Relaxed structures from a DFT study of these cases:
- the reaction Mg* + Cl* + CH3OH(g) → Mg(OCH3)* + HCl(g) at a top Mg atom (originally bonded to 5 Cl) on MgCl2(10-14)
- the reaction Mg(OCH3)* + Cl* → Mg vacancy + MgCl(OCH3)(g) at a top Mg atom (originally bonded to 5 Cl) on MgCl2(10-14)
- the reaction Mg* + 2 Cl* → Mg vacancy + MgCl2(g) at a top Mg atom (originally bonded to 5 Cl) on MgCl2(10-14)
- the reaction Mg* + 2 Cl* + CH3OH(g) → Mg vacancy + MgCl(OCH3)(g) + HCl(g) at a top Mg atom (originally bonded to 5 Cl) on MgCl2(10-14)
- the etch reaction MgCl2(s) + CH3OH(g) → MgCl(OCH3)(g) + HCl(g) of bulk MgCl2 (R-3m)
- a top Mg atom (originally bonded to 5 Cl) carrying 1 OCH3 (the surface has 1 Cl fewer) on MgCl2(10-14)

They can include metastable forms and reference structures, such as a clean host or a free molecule. Learned potentials proposed many of the starting structures, and made any amorphous part.

A slab (1 C, 47 Cl, 3 H, 24 Mg and 1 O atoms), relaxed in r2SCAN+rVV10 with the first 18 atoms held:
76
Lattice="13.0282 0 0 -5.1109 11.9838 0 0 0 27.5" pbc="T T F"
Cl 9.892 1.832 6.002
Cl 6.869 3.83 6.003
Cl 3.846 5.826 6.003
Cl 0.823 7.823 6.002
Cl -2.2 9.82 6
Cl 7.805 11.818 6
Cl 5.068 1.102 6.438
Cl 2.045 3.099 6.439
Cl -0.978 5.096 6.438
Cl 9.027 7.093 6.437
Cl 6.004 9.091 6.437
Cl 2.981 11.088 6.437
Mg 7.574 1.609 6.532
Mg 4.551 3.606 6.533
Mg 1.528 5.603 6.533
Mg -1.496 7.6 6.531
Mg 8.51 9.597 6.531
Mg 5.486 11.595 6.531
Mg 4.957 0.946 8.92
Mg 1.919 2.935 8.923
Mg -1.079 4.916 8.924
Mg 8.926 6.93 8.918
Mg 5.898 8.923 8.918
Mg 2.868 10.925 8.918
Cl 2.509 0.518 8.959
Cl 7.423 1.395 8.953
Cl -0.521 2.502 8.963
Cl 4.396 3.396 8.963
Cl 9.495 4.511 8.959
Cl 1.387 5.389 8.964
Cl 6.469 6.505 8.989
Cl -1.627 7.376 8.961
Cl 3.442 8.5 8.992
Cl 8.373 9.374 8.952
Cl 0.419 10.503 8.989
Cl 5.34 11.372 8.951
Cl 4.884 0.87 11.435
Cl 9.92 1.938 11.36
Cl 8.886 6.833 11.434
Cl 5.852 8.849 11.436
Cl 2.817 10.854 11.436
Cl 7.894 11.884 11.357
Mg 2.428 0.425 11.464
Mg -0.638 2.324 11.517
Cl 1.824 2.831 11.451
Cl 6.968 3.982 11.467
Mg 9.44 4.399 11.465
Cl -1.138 4.787 11.452
Cl 3.951 5.981 11.524
Mg 6.433 6.433 11.508
Cl 0.925 7.98 11.524
Mg 3.4 8.435 11.507
Cl -2.099 9.971 11.468
Mg 0.367 10.44 11.508
O 12.13 1.927 13.504
Mg 10.008 1.741 13.779
Mg 7.677 11.891 13.778
Mg 6.877 3.738 13.886
Mg -2.289 9.792 13.886
Cl 2.274 0.356 13.95
Cl 9.437 4.23 13.952
Mg 3.886 5.838 13.957
Cl 6.387 6.273 13.999
Mg 0.815 7.865 13.957
Cl 3.346 8.353 13.987
Cl 0.239 10.335 14
Cl 7.629 1.531 14.32
H 0.784 2.876 14.317
H -0.702 3.838 14.343
Cl 8.415 9.62 14.323
Cl 4.549 3.583 14.449
C -0.296 2.831 14.46
Cl -1.518 7.591 14.454
Cl 1.584 5.692 14.627
Cl 5.502 11.619 14.696
H -0.5 2.489 15.481

A slab (1 C, 47 Cl, 3 H, 24 Mg and 1 O atoms), relaxed in r2SCAN+rVV10 with the first 18 atoms held:
76
Lattice="13.0282 0 0 -5.1109 11.9838 0 0 0 27.5" pbc="T T F"
Cl 9.892 1.832 6.002
Cl 6.869 3.83 6.003
Cl 3.846 5.826 6.003
Cl 0.823 7.823 6.002
Cl -2.2 9.82 6
Cl 7.805 11.818 6
Cl 5.068 1.102 6.438
Cl 2.045 3.099 6.439
Cl -0.978 5.096 6.438
Cl 9.027 7.093 6.437
Cl 6.004 9.091 6.437
Cl 2.981 11.088 6.437
Mg 7.574 1.609 6.532
Mg 4.551 3.606 6.533
Mg 1.528 5.603 6.533
Mg -1.496 7.6 6.531
Mg 8.51 9.597 6.531
Mg 5.486 11.595 6.531
Mg 4.957 0.931 8.922
Mg 1.936 2.93 8.924
Mg -1.079 4.934 8.915
Mg 8.918 6.938 8.915
Mg 5.891 8.924 8.923
Mg 2.866 10.916 8.919
Cl 2.504 0.508 8.981
Cl 7.427 1.384 8.963
Cl -0.514 2.512 8.984
Cl 4.411 3.38 8.962
Cl 9.498 4.521 8.975
Cl 1.395 5.384 8.954
Cl 6.468 6.506 8.983
Cl -1.634 7.391 8.951
Cl 3.44 8.495 8.978
Cl 8.36 9.39 8.953
Cl 0.412 10.488 8.965
Cl 5.334 11.377 8.961
Cl 4.892 0.811 11.447
Cl 1.881 2.833 11.444
Cl -1.114 4.865 11.422
Cl 8.867 6.878 11.422
Cl 0.907 7.921 11.435
Cl 5.823 8.835 11.443
Cl -2.144 9.936 11.435
Cl 2.784 10.809 11.443
Mg 2.426 0.409 11.499
Cl 9.979 2.011 11.487
Mg -0.581 2.435 11.511
Cl 7 3.979 11.485
Mg 9.46 4.462 11.489
Cl 3.954 5.938 11.464
Mg 6.423 6.414 11.511
Mg 3.381 8.385 11.499
Mg 0.33 10.362 11.474
Cl 7.866 11.961 11.465
Mg 9.759 1.912 13.932
Mg 6.99 3.737 13.931
Mg 3.849 5.692 13.887
Mg 0.743 7.654 13.851
Mg -2.331 9.683 13.852
Mg 7.675 11.772 13.888
Cl 2.32 0.218 13.979
Cl -0.671 2.282 13.991
Cl 9.433 4.424 13.96
Cl 6.318 6.269 13.991
Cl 3.246 8.214 13.978
Cl 0.191 10.153 13.966
H 2.419 11.971 14.164
H 6.065 0.969 14.284
O 7.854 2.037 14.351
Cl 4.64 3.483 14.433
Cl 1.515 5.452 14.389
Cl -1.594 7.457 14.361
Cl 8.368 9.53 14.391
Cl 5.333 11.636 14.437
C 7.092 0.866 14.644
H 7.059 0.683 15.723

A slab (1 C, 47 Cl, 3 H, 24 Mg and 1 O atoms), relaxed in r2SCAN+rVV10 with the first 18 atoms held:
76
Lattice="13.0282 0 0 -5.1109 11.9838 0 0 0 27.5" pbc="T T F"
Cl 9.892 1.832 6.002
Cl 6.869 3.83 6.003
Cl 3.846 5.826 6.003
Cl 0.823 7.823 6.002
Cl -2.2 9.82 6
Cl 7.805 11.818 6
Cl 5.068 1.102 6.438
Cl 2.045 3.099 6.439
Cl -0.978 5.096 6.438
Cl 9.027 7.093 6.437
Cl 6.004 9.091 6.437
Cl 2.981 11.088 6.437
Mg 7.574 1.609 6.532
Mg 4.551 3.606 6.533
Mg 1.528 5.603 6.533
Mg -1.496 7.6 6.531
Mg 8.51 9.597 6.531
Mg 5.486 11.595 6.531
Mg 4.933 0.946 8.916
Cl 7.402 1.375 8.934
Cl -1.611 7.446 8.949
Mg 5.913 8.905 8.914
Mg 2.843 10.88 8.892
Cl 5.34 11.346 8.934
Cl 2.479 0.558 9.018
Mg 1.936 2.979 8.956
Cl 4.423 3.407 8.958
Mg -1.034 5.011 8.966
Cl 1.431 5.435 8.95
Cl 6.52 6.498 9.018
Mg 8.96 6.948 8.955
Cl 3.457 8.474 8.976
Cl 8.378 9.402 8.956
Cl 0.389 10.5 8.975
Cl -0.527 2.601 9.131
Cl 9.578 4.534 9.131
H 9.869 1.807 10.145
C 9.736 1.599 11.206
H 10.149 0.615 11.434
Cl 4.934 0.891 11.425
H 8.671 1.596 11.44
Cl 5.865 8.886 11.425
Cl 2.807 10.827 11.4
Mg 2.465 0.533 11.539
Cl 1.939 2.956 11.475
Cl -0.969 5.11 11.505
Cl 4.02 5.985 11.516
Mg 6.503 6.474 11.54
Cl 8.938 6.942 11.476
Cl 0.942 7.998 11.495
Mg 3.42 8.42 11.498
Cl -2.123 10.041 11.515
Mg 0.353 10.442 11.497
Cl -0.028 0.175 11.581
Cl 7.15 4.041 11.582
Mg -0.567 2.675 11.709
Mg 9.665 4.527 11.712
O 10.407 2.61 11.993
Mg 3.881 5.85 13.95
Mg 0.834 7.837 13.928
Mg -2.196 9.859 13.948
Cl 2.462 0.389 14.021
Mg 10.095 2.138 13.953
Mg 6.961 3.942 14.006
Cl 6.375 6.417 14.022
Cl 3.34 8.349 13.983
Cl 0.319 10.342 13.981
Mg 7.87 11.946 14.005
Cl -0.434 2.486 14.202
Cl 9.435 4.572 14.204
Cl 7.751 1.731 14.37
Cl 5.528 11.807 14.371
Cl 4.644 3.663 14.539
Cl 1.564 5.632 14.494
Cl -1.483 7.644 14.493
Cl 8.52 9.704 14.536

A molecule (1 C, 1 Cl, 3 H, 1 Mg and 1 O atoms), relaxed in r2SCAN+rVV10:
7
pbc="F F F"
Mg 1.763 -0.708 -0.07
Cl 3.779 -1.529 -0.147
O 0.144 -0.051 -0.008
C -1.142 0.461 0.045
H -1.894 -0.336 -0.015
H -1.333 1.155 -0.784
H -1.318 1.009 0.979
